Relaxed structures from a DFT study of the reaction O-H* + AlMe3 → O-AlMe2* + CH4 (first ligand exchange) on hydroxylated monoclinic HfO2(001), with 7.6 bridging OH per nm²

They can include metastable forms, forms that only their symmetry keeps from distorting, and reference structures, such as a clean host or a free molecule. Many lattices were held, and may come from another functional. Learned potentials proposed many of the starting structures, and made any amorphous part.

A slab (1 Al, 3 C, 25 H, 32 Hf and 72 O atoms), relaxed in r2SCAN+rVV10 with the first 36 atoms held:
133
Lattice="10.179 0 0 0 10.3684 0 0 0 27.5" pbc="T T F"
H 3.292 1.962 6
H 8.381 1.962 6.001
H 3.289 7.146 6
H 8.379 7.145 6
O 3.831 1.323 6.473
O 8.92 1.324 6.473
O 3.829 6.508 6.472
O 8.919 6.507 6.472
H 0.565 0.193 6.641
H 5.654 0.192 6.641
H 0.564 5.377 6.64
H 5.653 5.374 6.643
O 4.339 3.886 6.775
O 9.429 3.885 6.775
O 4.34 9.07 6.774
O 9.429 9.07 6.774
O 1.188 0.791 7.1
O 6.277 0.791 7.099
O 1.187 5.975 7.099
O 6.276 5.973 7.1
Hf 2.993 4.966 7.691
Hf 8.083 4.966 7.691
Hf 2.994 10.15 7.691
Hf 8.083 10.15 7.691
Hf 5.069 2.406 7.925
Hf 10.158 2.406 7.924
Hf 5.069 7.59 7.924
Hf 10.158 7.59 7.924
O 1.733 3.438 8.218
O 6.823 3.437 8.218
O 1.733 8.621 8.218
O 6.823 8.621 8.218
O 3.591 1.225 9.029
O 8.681 1.225 9.029
O 3.592 6.409 9.028
O 8.681 6.409 9.028
O 4.034 3.887 9.303
O 9.123 3.886 9.302
O 4.038 9.073 9.303
O 9.121 9.074 9.309
O 5.903 1.647 9.833
O 0.804 1.654 9.839
O 0.809 6.837 9.833
O 5.899 6.834 9.83
Hf 2.464 2.77 10.192
Hf 7.557 2.77 10.197
Hf 2.465 7.959 10.193
Hf 7.549 7.961 10.198
Hf 4.693 5.401 10.646
Hf 9.787 5.398 10.645
Hf 4.705 0.213 10.655
Hf 9.784 0.218 10.657
O 1.302 4.267 10.926
O 6.387 4.262 10.929
O 1.305 9.464 10.918
O 6.396 9.454 10.947
O 3.131 1.327 11.596
O 8.207 1.328 11.62
O 3.126 6.511 11.591
O 8.215 6.512 11.588
O 3.616 3.835 11.858
O 8.71 3.829 11.853
O 3.626 9.02 11.854
O 8.708 9.027 11.872
O 0.344 0.883 12.541
O 5.447 0.893 12.541
O 0.342 6.064 12.526
O 5.447 6.079 12.514
Hf 2.047 4.943 12.801
Hf 7.149 4.957 12.785
Hf 2.053 10.126 12.8
Hf 7.155 10.14 12.835
Hf 4.257 2.387 13.257
Hf 9.365 2.392 13.28
Hf 4.287 7.579 13.254
Hf 9.378 7.588 13.257
O 0.897 8.635 13.548
O 0.855 3.489 13.598
O 5.933 3.509 13.602
O 5.984 8.66 13.593
O 2.712 6.453 14.148
O 7.797 6.476 14.149
O 2.682 1.272 14.159
O 7.779 1.289 14.239
O 3.157 3.938 14.416
O 8.248 3.965 14.387
O 3.18 9.123 14.404
O 8.301 9.168 14.46
O 4.963 1.763 15.239
O 4.992 6.928 15.231
O 10.077 6.95 15.232
O 10.049 1.791 15.273
Hf 1.658 2.776 15.535
Hf 6.714 2.796 15.471
Hf 1.681 7.925 15.488
Hf 6.769 7.919 15.502
Hf 3.711 0.211 15.77
Hf 3.738 5.39 15.771
Hf 8.835 5.398 15.751
Hf 8.848 0.235 15.872
O 0.526 9.608 16.134
O 0.506 4.448 16.282
O 5.562 4.41 16.317
O 5.517 9.538 16.264
H 6.213 5.095 16.63
H 6.131 10.205 16.644
O 2.387 1.315 16.707
H 1.127 5.081 16.709
O 7.408 6.387 16.679
O 2.388 6.472 16.695
H 1.096 10.167 16.701
O 7.246 1.236 16.771
O 8.073 3.739 16.817
O 8.026 8.948 16.897
O 2.919 3.849 16.974
O 2.87 9.029 16.961
H 3.429 3.191 17.455
H 3.393 8.401 17.468
H 7.948 3.64 17.773
H 7.887 8.856 17.845
H 0.182 1.271 17.963
C 9.595 0.691 18.496
Al 7.617 1.163 18.565
H 9.945 10.026 18.561
H 6.405 9.141 19.077
H 6.402 3.418 19.247
H 5.413 0.174 19.381
C 6.451 10.178 19.428
H 9.715 1.079 19.523
C 7.316 2.881 19.531
H 8.124 3.624 19.586
H 6.689 10.127 20.498
H 7.157 2.58 20.575

A slab (1 Al, 2 C, 21 H, 32 Hf and 72 O atoms), relaxed in r2SCAN+rVV10 with the first 36 atoms held:
128
Lattice="10.179 0 0 0 10.3684 0 0 0 27.5" pbc="T T F"
H 3.292 1.962 6
H 8.381 1.962 6.001
H 3.289 7.146 6
H 8.379 7.145 6
O 3.831 1.323 6.473
O 8.92 1.323 6.473
O 3.829 6.508 6.472
O 8.919 6.507 6.472
H 0.565 0.193 6.641
H 5.654 0.192 6.641
H 0.564 5.377 6.64
H 5.653 5.374 6.643
O 4.339 3.886 6.775
O 9.429 3.885 6.775
O 4.34 9.069 6.774
O 9.429 9.069 6.774
O 1.188 0.791 7.1
O 6.277 0.791 7.099
O 1.187 5.975 7.099
O 6.276 5.973 7.1
Hf 2.993 4.966 7.691
Hf 8.083 4.966 7.691
Hf 2.994 10.15 7.691
Hf 8.083 10.15 7.691
Hf 5.069 2.405 7.925
Hf 10.159 2.406 7.924
Hf 5.069 7.59 7.924
Hf 10.158 7.59 7.924
O 1.733 3.438 8.218
O 6.823 3.437 8.218
O 1.733 8.621 8.218
O 6.823 8.621 8.218
O 3.591 1.225 9.029
O 8.681 1.225 9.029
O 3.591 6.409 9.028
O 8.681 6.409 9.028
O 4.034 3.886 9.304
O 9.123 3.887 9.304
O 4.031 9.069 9.311
O 9.126 9.073 9.31
O 0.811 1.647 9.839
O 5.903 1.642 9.822
O 0.811 6.834 9.829
O 5.904 6.828 9.824
Hf 2.465 2.773 10.197
Hf 7.551 2.77 10.19
Hf 2.457 7.963 10.202
Hf 7.554 7.955 10.194
Hf 4.696 0.218 10.648
Hf 4.693 5.405 10.648
Hf 9.786 5.402 10.646
Hf 9.797 0.212 10.663
O 1.297 4.264 10.932
O 6.379 4.257 10.935
O 6.39 9.447 10.932
O 1.304 9.45 10.959
O 3.127 1.326 11.6
O 8.221 1.33 11.6
O 3.122 6.518 11.596
O 8.219 6.512 11.588
O 3.616 3.839 11.858
O 8.702 3.843 11.854
O 3.621 9.035 11.883
O 8.711 9.02 11.873
O 5.464 0.911 12.499
O 0.359 6.081 12.519
O 5.443 6.096 12.51
O 0.349 0.888 12.557
Hf 2.053 4.944 12.803
Hf 7.136 4.96 12.797
Hf 7.138 10.127 12.799
Hf 2.073 10.141 12.854
Hf 9.352 2.406 13.248
Hf 4.271 2.377 13.258
Hf 4.267 7.587 13.266
Hf 9.389 7.576 13.267
O 0.846 3.498 13.596
O 5.933 3.521 13.622
O 0.883 8.677 13.622
O 5.959 8.675 13.591
O 7.813 6.455 14.148
O 2.712 1.298 14.18
O 7.774 1.277 14.179
O 2.695 6.462 14.162
O 3.163 3.937 14.414
O 8.238 3.947 14.409
O 8.269 9.122 14.433
O 3.197 9.149 14.491
O 5.021 1.719 15.183
O 5.007 6.88 15.195
O 10.011 1.796 15.253
O 10.096 6.934 15.258
Hf 1.648 2.731 15.5
Hf 6.733 2.776 15.486
Hf 6.715 7.946 15.503
Hf 1.692 7.96 15.544
Hf 8.86 0.2 15.73
Hf 3.74 5.383 15.749
Hf 8.819 5.41 15.77
Hf 3.793 0.236 15.955
O 0.446 4.397 16.329
O 5.581 4.403 16.293
O 5.551 9.431 16.317
O 0.454 9.603 16.269
H 1.101 10.306 16.599
O 2.162 1.187 16.651
H 1.095 5.058 16.66
O 2.406 6.451 16.711
O 7.486 6.506 16.71
O 7.407 1.204 16.762
H 6.196 5.015 16.751
O 2.939 3.761 16.879
O 7.991 3.8 16.939
O 2.861 9.007 17.048
O 7.95 9.109 17.009
H 8.552 3.207 17.447
H 3.383 8.348 17.514
H 4.217 2.076 17.609
H 8.385 8.494 17.609
Al 6.333 10.366 17.662
H 2.812 3.677 17.827
C 4.725 1.248 18.111
H 5.478 1.777 18.719
H 4.024 0.826 18.838
H 6.667 8.607 19.52
C 6.706 9.704 19.48
H 7.719 9.977 19.806
H 6.019 10.074 20.248

A slab (1 Al, 2 C, 21 H, 32 Hf and 72 O atoms), relaxed in r2SCAN+rVV10 with the first 36 atoms held:
128
Lattice="10.179 0 0 0 10.3684 0 0 0 27.5" pbc="T T F"
H 3.292 1.962 6
H 8.381 1.962 6.001
H 3.289 7.146 6
H 8.379 7.145 6
O 3.831 1.323 6.473
O 8.92 1.323 6.473
O 3.829 6.508 6.472
O 8.919 6.507 6.472
H 0.565 0.193 6.641
H 5.654 0.192 6.641
H 0.564 5.377 6.64
H 5.653 5.374 6.643
O 4.339 3.886 6.775
O 9.429 3.885 6.775
O 4.34 9.069 6.774
O 9.429 9.069 6.774
O 1.188 0.791 7.1
O 6.277 0.791 7.099
O 1.187 5.975 7.099
O 6.276 5.973 7.1
Hf 2.993 4.966 7.691
Hf 8.083 4.966 7.691
Hf 2.994 10.15 7.691
Hf 8.083 10.15 7.691
Hf 5.069 2.405 7.925
Hf 10.159 2.406 7.924
Hf 5.069 7.59 7.924
Hf 10.158 7.59 7.924
O 1.733 3.438 8.218
O 6.823 3.437 8.218
O 1.733 8.621 8.218
O 6.823 8.621 8.218
O 3.591 1.225 9.029
O 8.681 1.225 9.029
O 3.591 6.409 9.028
O 8.681 6.409 9.028
O 4.034 3.888 9.307
O 9.121 3.887 9.311
O 4.033 9.072 9.305
O 9.125 9.072 9.3
O 0.813 1.647 9.829
O 5.901 1.648 9.829
O 0.81 6.829 9.832
O 5.903 6.829 9.829
Hf 2.464 2.772 10.197
Hf 7.551 2.774 10.2
Hf 2.462 7.956 10.193
Hf 7.555 7.957 10.194
Hf 4.693 0.219 10.65
Hf 9.789 0.216 10.647
Hf 4.7 5.402 10.652
Hf 9.785 5.398 10.655
O 1.297 4.26 10.937
O 6.387 4.26 10.948
O 1.299 9.45 10.932
O 6.386 9.45 10.928
O 3.124 1.328 11.596
O 8.216 1.326 11.596
O 3.129 6.512 11.593
O 8.214 6.51 11.606
O 8.711 9.017 11.845
O 3.622 3.839 11.866
O 8.704 3.834 11.88
O 3.616 9.024 11.861
O 0.352 0.897 12.526
O 5.449 0.913 12.517
O 0.356 6.078 12.524
O 5.452 6.092 12.522
Hf 2.053 4.943 12.808
Hf 7.144 4.949 12.821
Hf 2.051 10.132 12.807
Hf 7.153 10.154 12.785
Hf 4.285 2.402 13.271
Hf 9.372 2.388 13.286
Hf 4.267 7.577 13.256
Hf 9.372 7.578 13.259
O 0.857 3.5 13.612
O 5.954 3.511 13.626
O 0.859 8.677 13.599
O 5.933 8.713 13.595
O 2.704 1.281 14.162
O 7.78 1.284 14.177
O 2.703 6.462 14.155
O 7.784 6.467 14.199
O 3.167 3.945 14.422
O 3.161 9.129 14.422
O 8.261 9.146 14.37
O 8.272 3.963 14.455
O 5.003 6.939 15.228
O 10.079 6.931 15.237
O 4.993 1.76 15.257
O 10.072 1.755 15.258
Hf 6.745 8.011 15.446
Hf 1.661 2.758 15.523
Hf 6.767 2.754 15.543
Hf 1.667 7.953 15.529
Hf 3.725 0.223 15.779
Hf 8.808 0.174 15.806
Hf 3.743 5.402 15.771
Hf 8.84 5.403 15.807
O 0.462 4.4 16.305
O 5.555 4.383 16.33
O 0.49 9.604 16.284
O 5.542 9.593 16.296
O 2.382 1.305 16.711
O 7.495 1.317 16.733
O 2.412 6.493 16.694
H 1.101 10.213 16.749
H 1.075 4.982 16.801
O 7.443 6.52 16.773
H 6.174 10.168 16.776
H 6.149 4.938 16.869
O 7.999 8.97 16.885
O 2.887 3.86 16.969
O 7.984 3.888 17.013
O 2.902 9.041 16.974
H 3.394 3.22 17.476
H 8.489 3.237 17.509
H 3.411 8.404 17.483
H 0.42 6.846 18.035
Al 8.03 7.655 18.117
C 9.764 6.962 18.736
H 5.624 8.052 18.951
H 9.632 5.99 19.233
C 6.604 7.921 19.433
H 10.151 7.633 19.515
H 6.76 8.816 20.047
H 6.502 7.08 20.129

A slab (1 Al, 2 C, 21 H, 32 Hf and 72 O atoms), relaxed in r2SCAN+rVV10 with the first 36 atoms held:
128
Lattice="10.179 0 0 0 10.3684 0 0 0 27.5" pbc="T T F"
H 3.292 1.962 6
H 8.381 1.962 6.001
H 3.289 7.146 6
H 8.379 7.145 6
O 3.831 1.323 6.473
O 8.92 1.323 6.473
O 3.829 6.508 6.472
O 8.919 6.507 6.472
H 0.565 0.193 6.641
H 5.654 0.192 6.641
H 0.564 5.377 6.64
H 5.653 5.374 6.643
O 4.339 3.886 6.775
O 9.429 3.885 6.775
O 4.34 9.069 6.774
O 9.429 9.069 6.774
O 1.188 0.791 7.1
O 6.277 0.791 7.099
O 1.187 5.975 7.099
O 6.276 5.973 7.1
Hf 2.993 4.966 7.691
Hf 8.083 4.966 7.691
Hf 2.994 10.15 7.691
Hf 8.083 10.15 7.691
Hf 5.069 2.405 7.925
Hf 10.159 2.406 7.924
Hf 5.069 7.59 7.924
Hf 10.158 7.59 7.924
O 1.733 3.438 8.218
O 6.823 3.437 8.218
O 1.733 8.621 8.218
O 6.823 8.621 8.218
O 3.591 1.225 9.029
O 8.681 1.225 9.029
O 3.591 6.409 9.028
O 8.681 6.409 9.028
O 4.033 3.887 9.305
O 9.125 3.888 9.3
O 4.034 9.072 9.307
O 9.121 9.071 9.31
O 0.809 1.646 9.833
O 5.904 1.644 9.829
O 0.813 6.831 9.828
O 5.901 6.832 9.829
Hf 2.462 2.772 10.194
Hf 7.555 2.773 10.194
Hf 2.464 7.956 10.196
Hf 7.551 7.958 10.199
Hf 4.692 5.404 10.65
Hf 9.789 5.4 10.647
Hf 4.7 0.217 10.652
Hf 9.784 0.214 10.656
O 1.3 4.265 10.933
O 6.386 4.266 10.929
O 1.298 9.445 10.936
O 6.388 9.446 10.948
O 3.129 1.328 11.594
O 8.213 1.325 11.607
O 3.124 6.513 11.595
O 8.216 6.509 11.595
O 8.711 3.832 11.844
O 3.617 3.84 11.862
O 3.623 9.023 11.866
O 8.704 9.018 11.88
O 0.356 0.893 12.524
O 5.452 0.908 12.524
O 0.352 6.081 12.526
O 5.449 6.097 12.517
Hf 2.051 4.948 12.807
Hf 7.153 4.97 12.784
Hf 2.053 10.127 12.808
Hf 7.144 10.134 12.821
Hf 4.267 2.393 13.257
Hf 9.372 2.393 13.26
Hf 4.285 7.587 13.27
Hf 9.372 7.572 13.285
O 0.859 3.493 13.599
O 5.933 3.529 13.596
O 0.858 8.683 13.61
O 5.955 8.693 13.625
O 2.702 1.277 14.156
O 7.784 1.284 14.201
O 2.705 6.465 14.161
O 7.78 6.468 14.176
O 3.161 3.945 14.423
O 8.262 3.962 14.369
O 3.167 9.129 14.421
O 8.274 9.148 14.454
O 10.079 1.746 15.236
O 5.001 1.757 15.232
O 4.993 6.945 15.257
O 10.073 6.937 15.256
Hf 6.744 2.828 15.447
Hf 1.667 2.768 15.531
Hf 1.661 7.94 15.521
Hf 6.768 7.938 15.542
Hf 3.743 0.218 15.771
Hf 8.84 0.22 15.807
Hf 3.725 5.407 15.779
Hf 8.808 5.357 15.805
O 0.489 4.419 16.287
O 5.543 4.412 16.297
O 0.461 9.58 16.302
O 5.556 9.57 16.325
O 2.412 1.308 16.694
H 1.101 5.032 16.747
O 2.381 6.487 16.711
O 7.493 6.498 16.732
O 7.44 1.333 16.776
H 6.176 4.994 16.767
H 1.077 10.156 16.8
O 7.998 3.784 16.882
H 6.149 10.13 16.86
O 2.904 3.856 16.974
O 2.887 9.044 16.968
O 7.985 9.07 17.012
H 3.415 3.219 17.481
H 3.389 8.405 17.482
H 8.491 8.421 17.509
H 0.387 1.536 17.995
Al 8.035 2.472 18.116
C 9.784 1.802 18.716
H 5.638 2.856 18.989
H 0.073 2.572 19.345
H 9.651 0.928 19.368
C 6.629 2.752 19.452
H 6.792 3.672 20.027
H 6.554 1.939 20.183

A slab (1 Al, 2 C, 21 H, 32 Hf and 72 O atoms), relaxed in r2SCAN+rVV10 with the first 36 atoms held:
128
Lattice="10.179 0 0 0 10.3684 0 0 0 27.5" pbc="T T F"
H 3.292 1.962 6
H 8.381 1.962 6.001
H 3.289 7.146 6
H 8.379 7.145 6
O 3.831 1.323 6.473
O 8.92 1.324 6.473
O 3.829 6.508 6.472
O 8.919 6.507 6.472
H 0.565 0.193 6.641
H 5.654 0.192 6.641
H 0.564 5.377 6.64
H 5.653 5.374 6.643
O 4.339 3.886 6.775
O 9.429 3.885 6.775
O 4.34 9.07 6.774
O 9.429 9.07 6.774
O 1.188 0.791 7.1
O 6.277 0.791 7.099
O 1.187 5.975 7.099
O 6.276 5.973 7.1
Hf 2.993 4.966 7.691
Hf 8.083 4.966 7.691
Hf 2.994 10.15 7.691
Hf 8.083 10.15 7.691
Hf 5.069 2.406 7.925
Hf 10.158 2.406 7.924
Hf 5.069 7.59 7.924
Hf 10.158 7.59 7.924
O 1.733 3.438 8.218
O 6.823 3.437 8.218
O 1.733 8.621 8.218
O 6.823 8.621 8.218
O 3.591 1.225 9.029
O 8.681 1.225 9.029
O 3.592 6.409 9.028
O 8.681 6.409 9.028
O 4.031 3.885 9.311
O 9.126 3.889 9.311
O 4.034 9.07 9.303
O 9.123 9.071 9.303
O 5.904 1.644 9.825
O 0.81 1.651 9.83
O 0.811 6.831 9.838
O 5.903 6.826 9.822
Hf 2.457 2.779 10.202
Hf 7.554 2.77 10.195
Hf 2.466 7.957 10.196
Hf 7.551 7.954 10.19
Hf 4.693 0.22 10.648
Hf 9.786 0.217 10.646
Hf 4.696 5.402 10.647
Hf 9.797 5.397 10.663
O 6.39 4.262 10.932
O 1.297 9.448 10.932
O 6.379 9.441 10.935
O 1.304 4.266 10.959
O 3.122 1.334 11.596
O 8.22 1.328 11.589
O 3.127 6.51 11.6
O 8.221 6.514 11.6
O 8.711 3.836 11.874
O 3.621 3.851 11.883
O 3.616 9.023 11.858
O 8.702 9.028 11.855
O 0.36 0.896 12.52
O 5.444 0.912 12.51
O 5.464 6.095 12.499
O 0.35 6.071 12.557
Hf 7.137 4.943 12.799
Hf 2.054 10.128 12.803
Hf 7.136 10.144 12.797
Hf 2.073 4.957 12.855
Hf 9.352 7.59 13.248
Hf 4.267 2.403 13.266
Hf 9.389 2.391 13.267
Hf 4.271 7.561 13.258
O 0.883 3.493 13.623
O 5.959 3.492 13.592
O 0.846 8.682 13.596
O 5.932 8.706 13.623
O 7.813 1.271 14.148
O 2.696 1.278 14.162
O 2.713 6.482 14.179
O 7.775 6.461 14.179
O 8.269 3.937 14.434
O 3.162 9.121 14.413
O 8.238 9.131 14.41
O 3.196 3.965 14.491
O 5.008 1.696 15.196
O 5.021 6.903 15.182
O 10.096 1.75 15.259
O 10.011 6.981 15.253
Hf 1.692 2.777 15.545
Hf 6.715 2.762 15.504
Hf 1.649 7.916 15.499
Hf 6.732 7.96 15.487
Hf 3.74 0.199 15.748
Hf 8.86 5.384 15.73
Hf 8.819 0.226 15.77
Hf 3.793 5.42 15.954
O 5.551 4.246 16.321
O 0.455 4.42 16.269
O 0.446 9.581 16.328
O 5.582 9.587 16.294
H 1.102 5.123 16.598
O 2.407 1.268 16.711
O 7.487 1.322 16.71
O 2.164 6.371 16.651
H 1.095 10.242 16.66
O 7.407 6.389 16.762
H 6.197 10.2 16.75
O 2.94 8.945 16.878
O 7.992 8.984 16.939
O 2.861 3.823 17.048
O 7.951 3.926 17.01
H 8.554 8.392 17.447
H 3.385 3.163 17.511
H 8.387 3.312 17.609
H 4.226 7.263 17.607
Al 6.335 5.182 17.664
H 2.818 8.854 17.826
C 4.727 6.433 18.113
H 5.474 6.959 18.731
H 4.018 6.009 18.832
H 6.716 3.438 19.536
C 6.715 4.535 19.486
H 7.716 4.848 19.816
H 6.011 4.887 20.247

A slab (1 Al, 2 C, 21 H, 32 Hf and 72 O atoms), relaxed in r2SCAN+rVV10 with the first 36 atoms held:
128
Lattice="10.179 0 0 0 10.3684 0 0 0 27.5" pbc="T T F"
H 3.292 1.962 6
H 8.381 1.962 6.001
H 3.289 7.146 6
H 8.379 7.145 6
O 3.831 1.323 6.473
O 8.92 1.323 6.473
O 3.829 6.508 6.472
O 8.919 6.507 6.472
H 0.565 0.193 6.641
H 5.654 0.192 6.641
H 0.564 5.377 6.64
H 5.653 5.374 6.643
O 4.339 3.886 6.775
O 9.429 3.885 6.775
O 4.34 9.069 6.774
O 9.429 9.069 6.774
O 1.188 0.791 7.1
O 6.277 0.791 7.099
O 1.187 5.975 7.099
O 6.276 5.973 7.1
Hf 2.993 4.966 7.691
Hf 8.083 4.966 7.691
Hf 2.994 10.15 7.691
Hf 8.083 10.15 7.691
Hf 5.069 2.405 7.925
Hf 10.159 2.406 7.924
Hf 5.069 7.59 7.924
Hf 10.158 7.59 7.924
O 1.733 3.438 8.218
O 6.823 3.437 8.218
O 1.733 8.621 8.218
O 6.823 8.621 8.218
O 3.591 1.225 9.029
O 8.681 1.225 9.029
O 3.591 6.409 9.028
O 8.681 6.409 9.028
O 4.032 3.884 9.305
O 9.126 3.888 9.298
O 4.037 9.072 9.311
O 9.114 9.064 9.332
O 0.819 1.631 9.819
O 5.904 1.645 9.825
O 0.821 6.825 9.807
O 5.902 6.832 9.831
Hf 2.463 2.769 10.196
Hf 7.555 2.774 10.187
Hf 2.46 7.958 10.189
Hf 7.54 7.961 10.218
Hf 4.696 5.396 10.647
Hf 9.783 5.417 10.642
Hf 4.715 0.216 10.656
Hf 9.786 0.219 10.657
O 1.293 4.268 10.924
O 6.377 4.252 10.938
O 1.28 9.417 10.961
O 6.412 9.462 10.96
O 3.147 1.326 11.596
O 8.222 1.336 11.592
O 3.132 6.522 11.588
O 8.213 6.524 11.608
O 8.706 3.861 11.832
O 3.615 3.841 11.863
O 3.615 9.031 11.872
O 8.709 9.048 11.972
O 0.395 0.934 12.475
O 5.475 0.904 12.527
O 0.375 6.137 12.49
O 5.441 6.08 12.515
Hf 7.142 4.948 12.803
Hf 2.048 4.953 12.795
Hf 2.045 10.127 12.817
Hf 7.161 10.147 12.878
Hf 9.382 2.418 13.207
Hf 4.256 7.568 13.238
Hf 4.283 2.381 13.259
Hf 9.377 7.561 13.327
O 0.866 3.53 13.581
O 5.939 3.511 13.628
O 5.963 8.662 13.574
O 0.814 8.75 13.689
O 2.717 1.255 14.158
O 7.856 1.315 14.16
O 2.692 6.448 14.157
O 7.765 6.449 14.184
O 3.177 3.928 14.422
O 8.273 3.961 14.384
O 3.17 9.099 14.448
O 8.237 9.139 14.706
O 10.164 1.726 15.091
O 4.987 1.718 15.225
O 10.124 6.828 15.194
O 4.984 6.883 15.193
Hf 6.765 2.745 15.493
Hf 1.707 2.767 15.493
Hf 1.654 7.91 15.539
Hf 6.68 7.894 15.469
Hf 3.739 0.195 15.804
Hf 3.722 5.376 15.787
Hf 8.792 5.368 15.831
Hf 8.975 0.382 15.892
O 0.468 4.349 16.249
O 5.528 4.354 16.333
O 5.616 9.522 16.352
O 0.308 9.343 16.462
O 7.292 1.107 16.615
H 6.246 10.286 16.569
O 2.403 1.317 16.697
O 2.451 6.513 16.725
O 7.608 6.692 16.743
O 8.002 3.731 16.891
H 0.993 4.785 16.943
O 2.869 3.858 16.994
H 6.115 4.78 16.979
O 2.843 9.064 17.015
H 0.846 9.689 17.192
H 3.373 3.211 17.497
H 3.317 8.402 17.529
O 9.565 1.326 17.749
H 0.328 1.396 17.957
Al 8.575 2.811 18.365
H 6.072 2.37 18.878
H 0.805 3.75 18.966
H 9.758 5.002 19.117
C 9.943 3.927 19.266
C 7.014 2.271 19.434
H 7.074 1.219 19.739
H 6.904 2.859 20.353
H 9.909 3.781 20.352
